Relaxed crystal structures

PrOF (R-3m), relaxed in r2SCAN+rVV10:
{"group": "R-3m", "cell": {"a": 3.994, "c": 19.841}, "sites": [["Pr", "6c", 0, 0, 0.2423], ["O", "6c", 0, 0, 0.1216], ["F", "6c", 0, 0, 0.3698]]}

NaPrF4 (P3), relaxed in r2SCAN+rVV10:
{"group": "P3", "cell": {"a": 6.055, "c": 7.468}, "sites": [["Pr", "1c", "2/3", "1/3", 0], ["Na", "1c", "2/3", "1/3", 0.4983], ["Pr", "1b", "1/3", "2/3", 0.2656], ["Pr", "1b", "1/3", "2/3", 0.7501], ["Na", "1a", 0, 0, 0.1077], ["Na", "1a", 0, 0, 0.6025], ["F", "3d", 0.3755, 0.2964, 0.2379], ["F", "3d", 0.3709, 0.2936, 0.7667], ["F", "3d", 0.6051, 0.6946, 0.0067], ["F", "3d", 0.6069, 0.6921, 0.5071]]}

NaPrCl4 (P3), relaxed in r2SCAN+rVV10:
{"group": "P3", "cell": {"a": 7.462, "c": 8.684}, "sites": [["Pr", "1c", "2/3", "1/3", 0], ["Na", "1c", "2/3", "1/3", 0.5018], ["Pr", "1b", "1/3", "2/3", 0.2561], ["Pr", "1b", "1/3", "2/3", 0.7439], ["Na", "1a", 0, 0, 0.1191], ["Na", "1a", 0, 0, 0.617], ["Cl", "3d", 0.3803, 0.3003, 0.2418], ["Cl", "3d", 0.3788, 0.3001, 0.7595], ["Cl", "3d", 0.6109, 0.6965, 0.0004], ["Cl", "3d", 0.6139, 0.7028, 0.5001]]}

PrAgBr4 (P3), relaxed in r2SCAN+rVV10:
{"group": "P3", "cell": {"a": 7.804, "c": 9.141}, "sites": [["Pr", "1c", "2/3", "1/3", 0], ["Ag", "1c", "2/3", "1/3", 0.5265], ["Pr", "1b", "1/3", "2/3", 0.2569], ["Pr", "1b", "1/3", "2/3", 0.757], ["Ag", "1a", 0, 0, 0.243], ["Ag", "1a", 0, 0, 0.5824], ["Br", "3d", 0.3809, 0.2974, 0.2542], ["Br", "3d", 0.3748, 0.2962, 0.7607], ["Br", "3d", 0.6167, 0.7, 0.0082], ["Br", "3d", 0.6177, 0.7028, 0.5062]]}

NaAg2Pr3Br12 (P3), relaxed in r2SCAN+rVV10:
{"group": "P3", "cell": {"a": 7.866, "c": 9.065}, "sites": [["Pr", "1c", "2/3", "1/3", 0], ["Ag", "1c", "2/3", "1/3", 0.5069], ["Pr", "1b", "1/3", "2/3", 0.2548], ["Pr", "1b", "1/3", "2/3", 0.7421], ["Na", "1a", 0, 0, 0.1317], ["Ag", "1a", 0, 0, 0.6248], ["Br", "3d", 0.3846, 0.3023, 0.2464], ["Br", "3d", 0.3784, 0.2973, 0.7538], ["Br", "3d", 0.6141, 0.6992, -0.0015], ["Br", "3d", 0.6208, 0.7074, 0.4999]]}

PrAgCl4 (P3), relaxed in r2SCAN+rVV10:
{"group": "P3", "cell": {"a": 7.405, "c": 8.649}, "sites": [["Pr", "1c", "2/3", "1/3", 0], ["Ag", "1c", "2/3", "1/3", 0.5147], ["Pr", "1b", "1/3", "2/3", 0.2572], ["Pr", "1b", "1/3", "2/3", 0.7543], ["Ag", "1a", 0, 0, 0.2503], ["Ag", "1a", 0, 0, 0.6087], ["Cl", "3d", 0.3831, 0.3001, 0.2519], ["Cl", "3d", 0.3775, 0.2988, 0.7602], ["Cl", "3d", 0.6145, 0.6986, 0.007], ["Cl", "3d", 0.6164, 0.7038, 0.5047]]}

PrO(NO3) (Pcca), relaxed in r2SCAN+rVV10:
{"group": "Pcca", "cell": {"a": 5.743, "b": 9.053, "c": 5.743}, "sites": [["Pr", "4c", 0, 0.1337, 0.25], ["O", "4d", 0.25, 0, 0.009], ["N", "4c", 0, 0.6311, 0.25], ["O", "4c", 0, 0.4984, 0.25], ["O", "8f", 0.1323, 0.7059, 0.3853]]}

Na2LiPr3Cl12 (P3), relaxed in r2SCAN+rVV10:
{"group": "P3", "cell": {"a": 7.429, "c": 8.716}, "sites": [["Pr", "1c", "2/3", "1/3", 0], ["Li", "1c", "2/3", "1/3", 0.5638], ["Pr", "1b", "1/3", "2/3", 0.2486], ["Pr", "1b", "1/3", "2/3", 0.7343], ["Na", "1a", 0, 0, 0.11], ["Na", "1a", 0, 0, 0.6002], ["Cl", "3d", 0.3763, 0.2991, 0.2343], ["Cl", "3d", 0.3815, 0.2984, 0.7501], ["Cl", "3d", 0.6108, 0.6964, -0.0096], ["Cl", "3d", 0.6122, 0.695, 0.4935]]}

Na2LiPr3Cl12 (P1), relaxed in r2SCAN+rVV10:
{"group": "P1", "cell": {"a": 8.559, "b": 7.422, "c": 8.816, "alpha": 89.83, "beta": 58.99, "gamma": 115.17}, "sites": [["Pr", "1a", 0.6667, 0.3333, 0.6667], ["Li", "1a", 0.7018, 0.365, 0.216], ["Pr", "1a", 0.343, 0.674, 0.073], ["Pr", "1a", 0.3353, 0.6715, 0.571], ["Na", "1a", -0.0065, 0.0187, 0.086], ["Na", "1a", 0.0214, 0.0026, 0.57], ["Cl", "1a", 0.3708, 0.2985, 0.0434], ["Cl", "1a", 0.3777, 0.2994, 0.5664], ["Cl", "1a", 0.7162, 0.0774, 0.8664], ["Cl", "1a", 0.709, 0.0864, 0.4041], ["Cl", "1a", 0.927, 0.6343, 0.7589], ["Cl", "1a", 0.9273, 0.6335, 0.3005], ["Cl", "1a", 0.6077, 0.6958, 0.685], ["Cl", "1a", 0.6182, 0.6878, 0.1862], ["Cl", "1a", 0.2958, 0.9155, 0.8453], ["Cl", "1a", 0.3398, 0.9327, 0.3212], ["Cl", "1a", 0.07, 0.4088, 0.9582], ["Cl", "1a", 0.0968, 0.3916, 0.4433]]}
